Relaxed surfaces of NdAl3C3 (R3m)

Miller indices refer to the conventional cell with roughly a = 3.5 Å, c = 26.6 Å. A slab's termination, or an adsorbate's site, needn't be the most stable one. Unless it was free, the lattice is the bulk crystal's, which may come from another functional.

A (10-14) slab (12 Al, 12 C and 4 Nd atoms), relaxed in r2SCAN+rVV10 with the first 14 atoms held:
28
Lattice="3.4666 0 0 0 9.7322 0 0 0 25.3813" pbc="T T F"
Al 0 1.373 10.517
Al 1.733 3.851 10.496
C 0 5.029 11.062
C 1.733 2.05 11.309
Nd 1.733 6.851 11.338
C 0 9.04 11.448
Al 1.733 0.19 12.148
Al 0 5.085 13.233
Al 1.733 2.608 13.253
C 1.733 6.264 13.799
C 0 3.284 14.046
Nd 0 8.086 14.075
C 1.733 0.543 14.185
Al 0 1.424 14.885
Al 1.733 0.01 8.031
Al 0 2.756 8.105
C 1.733 3.798 8.305
C 0 0.825 8.474
Nd 0 5.69 8.481
C 1.733 7.868 8.738
Al 0 8.621 9.495
Al 0 3.988 15.918
Al 1.733 6.415 16.139
C 0 7.656 16.488
C 1.733 4.526 16.642
C 0 1.803 16.923
Nd 1.733 9.364 16.979
Al 1.733 2.736 17.337

A (11-20) slab (18 Al, 18 C and 6 Nd atoms), relaxed in r2SCAN+rVV10:
42
Lattice="6.0043 0 0 2.0014 8.8709 0 0 0 24.1864" pbc="T T F"
Nd 5.982 8.741 7.576
C 1.954 4.52 7.849
C 6.019 2.096 7.893
Al 1.919 2.582 7.873
C 4.08 7.347 7.903
Al 6.038 4.13 8.004
Al 2.357 6.379 8.038
Nd 0.958 0.12 9.324
C 3.009 1.894 9.438
C 6.99 7.353 9.368
Al 4.957 2.435 9.543
Al 5.001 6.503 9.506
Al 2.998 4.207 9.553
C 4.948 4.511 9.577
Al 1.947 2.438 11.224
C 1.969 4.493 11.231
Al 2.025 6.497 11.22
Nd 5.965 8.857 11.224
C 5.972 1.937 11.275
Al 5.986 4.208 11.26
C 3.99 7.318 11.259
C 2.969 1.937 12.911
Al 2.983 4.208 12.926
C 6.992 7.318 12.927
Al 4.949 2.438 12.962
C 4.972 4.493 12.955
Al 5.027 6.497 12.967
Nd 2.963 8.857 12.963
Al 1.955 2.435 14.644
Al 6 4.207 14.634
C 1.946 4.511 14.609
C 6.012 1.894 14.748
Al 1.999 6.503 14.681
C 3.988 7.353 14.818
Nd 3.96 0.12 14.862
Al 5.36 6.379 16.148
Al 3.036 4.13 16.183
C 3.017 2.096 16.293
Al 4.921 2.582 16.313
C 4.956 4.52 16.338
C 7.082 7.347 16.283
Nd 2.98 8.741 16.611

A (0001) slab (6 Al, 6 C and 2 Nd atoms), relaxed in r2SCAN+rVV10 with the first 6 atoms held:
14
Lattice="3.4666 0 0 -1.7333 3.0021 0 0 0 31.5121" pbc="T T F"
Nd 0 0 12.415
C 0 2.001 14.365
Al 1.733 1.001 14.881
Al 0 2.001 16.631
C 1.733 1.001 16.922
Al 1.733 1.001 18.898
Al 0 0 7.818
C 0 2.001 8.019
Al 0 2.001 10.018
C 1.733 1.001 10.895
C 0 0 19.757
Nd 0 2.001 21.288
C 1.733 1.001 23.35
Al 0 0 23.752

A (10-17) slab (15 Al, 15 C and 5 Nd atoms), relaxed in r2SCAN+rVV10 with the first 14 atoms held:
35
Lattice="3.4666 0 0 -1.7333 11.3032 0 0 0 26.9449" pbc="T T F"
C 1.733 3.391 11.52
Nd 0 1.24 11.943
Al 1.733 9.429 11.853
Al 0 4.416 11.986
C 0 10.709 12.117
Al 0 7.029 12.472
C 1.733 7.878 13.077
C 0 5.251 13.876
Al 0 11.289 14.209
Nd 1.733 3.101 14.3
Al 1.733 6.276 14.342
C 0 1.267 14.473
Al 1.733 8.89 14.828
C 0 9.738 15.434
Al 0 3.344 8.087
C 1.733 4.054 8.412
C 0 1.493 9.287
Nd 0 10.739 9.38
Al 1.733 2.491 9.714
Al 0 7.782 9.838
C 1.733 8.855 9.787
Al 1.733 5.199 10.017
C 0 6.034 10.695
C 1.733 7.125 16.317
Nd 0 5.081 16.554
Al 0 1.928 16.712
Al 0 8.192 16.754
C 1.733 3.159 16.902
Al 0 10.891 17.062
C 0 0.239 17.691
C 0 8.944 18.69
Al 1.733 3.97 18.756
Al 1.733 9.99 18.797
C 0 5.041 19.123
Nd 1.733 6.931 19.201

A (0001) slab (18 Al, 18 C and 6 Nd atoms), relaxed in r2SCAN+rVV10 with the first 27 atoms held:
42
Lattice="6.0043 0 0 3.0021 5.1999 0 0 0 33.2618" pbc="T T F"
Al 2.001 0 11.976
Al 5.004 1.733 11.976
Al 2.001 3.467 11.976
C 4.003 0 12.267
C 1.001 1.733 12.267
C 4.003 3.467 12.267
Al 4.003 0 14.243
Al 1.001 1.733 14.243
Al 4.003 3.467 14.243
C 0 0 15.084
C 3.002 1.733 15.084
C 6.004 3.467 15.084
Nd 2.001 0 16.631
Nd 5.004 1.733 16.631
Nd 2.001 3.467 16.631
C 4.003 0 18.581
C 1.001 1.733 18.581
C 4.003 3.467 18.581
Al 0 0 19.097
Al 3.002 1.733 19.097
Al 6.004 3.467 19.097
Al 4.003 0 20.847
Al 1.001 1.733 20.847
Al 4.003 3.467 20.847
C 0 0 21.138
C 3.002 1.733 21.138
C 6.004 3.467 21.138
Nd 0 0 8.257
C 1.894 0 9.767
C 5.057 1.64 9.767
C 2.055 3.559 9.767
Al 3.874 0 10.177
Al 1.065 1.845 10.177
Al 4.067 3.355 10.177
Al 0.069 0.12 23.108
Al 2.863 1.733 23.108
Al 6.074 3.346 23.108
C 2.027 3.511 23.95
C 4.952 1.733 23.95
C 5.029 5.156 23.95
Nd 4.003 0 25.302
Nd 4.003 3.467 25.302

A (11-20) slab (54 Al, 54 C and 18 Nd atoms), relaxed in r2SCAN+rVV10:
126
Lattice="11.9493 0 0 -0.1189 13.3724 0 0 0 27.653" pbc="T T F"
Nd 10.541 1.523 7.69
Al 3.283 0.188 7.936
C 1.578 1.223 7.907
C 4.689 1.561 7.864
C 8.231 2.068 7.974
Al 3.06 2.597 8
Al 6.291 2.634 8.1
Nd 0.516 12.546 9.25
Al 8.209 0.653 9.435
Nd 8.628 3.954 9.354
Al 1.055 2.229 9.542
C 2.613 3.788 9.478
C 6.075 4.159 9.492
C 3.433 12.397 9.503
C 10.134 13.224 9.453
Al 5.196 0.644 9.593
C 11.374 3.459 9.569
Al 0.946 4.763 9.667
Al 5.209 11.482 9.704
C 6.593 12.79 9.669
Al 4.211 4.853 9.833
Nd 2.601 10.438 10.996
Al 10.116 11.718 11.031
Nd 6.598 6.002 11.117
Al 3.151 0.145 11.216
C 0.602 5.975 11.167
C 4.054 6.314 11.205
C 5.338 10.24 11.23
C 0.142 10.924 11.175
C 1.451 1.275 11.274
Nd 10.525 1.476 11.277
C 4.648 1.578 11.282
C 8.108 2.008 11.283
Al 3.05 2.756 11.27
Al 6.18 2.887 11.258
Al 10.994 4.507 11.307
Al 7.183 11.954 11.317
C 9.394 5.735 11.389
Al 10.917 7.042 11.44
Al 7.104 9.373 11.391
C 8.579 10.568 11.366
Al 2.206 7.02 11.53
Nd 4.61 8.233 12.766
C 2.067 8.622 12.805
Al 0.147 9.547 12.765
C 2.646 3.753 12.937
C 6.106 4.255 12.917
C 7.339 8.012 12.894
C 10.581 8.246 12.948
Al 5.038 11.359 12.914
C 3.289 12.416 12.885
Nd 0.476 12.646 12.907
Al 5.15 0.659 12.967
Al 1.126 2.367 13.013
C 11.404 3.545 13.04
Nd 8.549 3.749 13.03
Al 1.055 4.966 13.004
Al 4.139 5.093 12.971
Al 8.995 6.86 13.04
Al 9.092 9.57 12.977
C 6.553 12.751 13.047
C 9.978 13.133 13.028
Al 8.178 0.678 13.05
Al 3.08 0.174 14.613
C 0.638 6.065 14.606
C 4.063 6.447 14.625
Al 2.144 7.364 14.603
Al 7.041 9.053 14.64
C 5.369 10.231 14.613
Nd 2.515 10.435 14.623
Al 6.97 11.652 14.649
C 4.666 1.56 14.705
Al 3.177 2.884 14.676
Al 11.073 4.673 14.739
Nd 6.51 5.96 14.746
Al 11.065 7.345 14.686
C 8.561 10.439 14.716
C 0.071 10.941 14.736
Al 10.054 11.779 14.682
C 1.424 1.326 14.759
C 8.101 1.935 14.848
C 9.323 5.73 14.768
Nd 10.644 1.546 14.887
Al 6.181 2.861 14.888
Al 8.24 0.333 16.123
Al 5.002 0.356 16.213
Al 1.189 2.686 16.262
C 2.664 3.882 16.287
Al 1.268 5.268 16.336
Al 4.96 11.193 16.346
C 3.36 12.421 16.264
C 11.372 3.554 16.423
Al 9.066 6.831 16.437
C 7.366 7.961 16.379
Nd 4.491 8.163 16.376
C 10.563 8.265 16.371
C 2.074 8.694 16.371
Al 8.965 9.443 16.383
Al 0.146 9.574 16.395
C 9.969 13 16.448
C 6.176 4.238 16.478
Nd 0.564 12.688 16.536
C 6.517 12.661 16.486
Al 4.201 5.032 16.622
Nd 8.636 3.752 16.657
Al 10.126 11.539 17.821
Al 11.243 4.795 17.949
C 0.678 6.104 17.984
Al 6.861 11.449 17.986
Al 11.112 7.33 18.06
Al 6.97 8.915 18.111
C 5.339 10.146 18.084
C 9.467 5.711 18.15
C 4.219 6.538 18.2
Al 2.175 7.34 18.218
C 8.528 10.474 18.175
C 0.041 10.845 18.161
Nd 2.594 10.64 18.299
Nd 6.551 5.86 18.403
Al 0.256 9.32 19.553
Al 9.199 6.874 19.717
C 7.494 7.909 19.746
C 2.197 8.754 19.679
Al 8.976 9.283 19.653
C 10.604 8.247 19.789
Nd 4.507 8.209 19.963
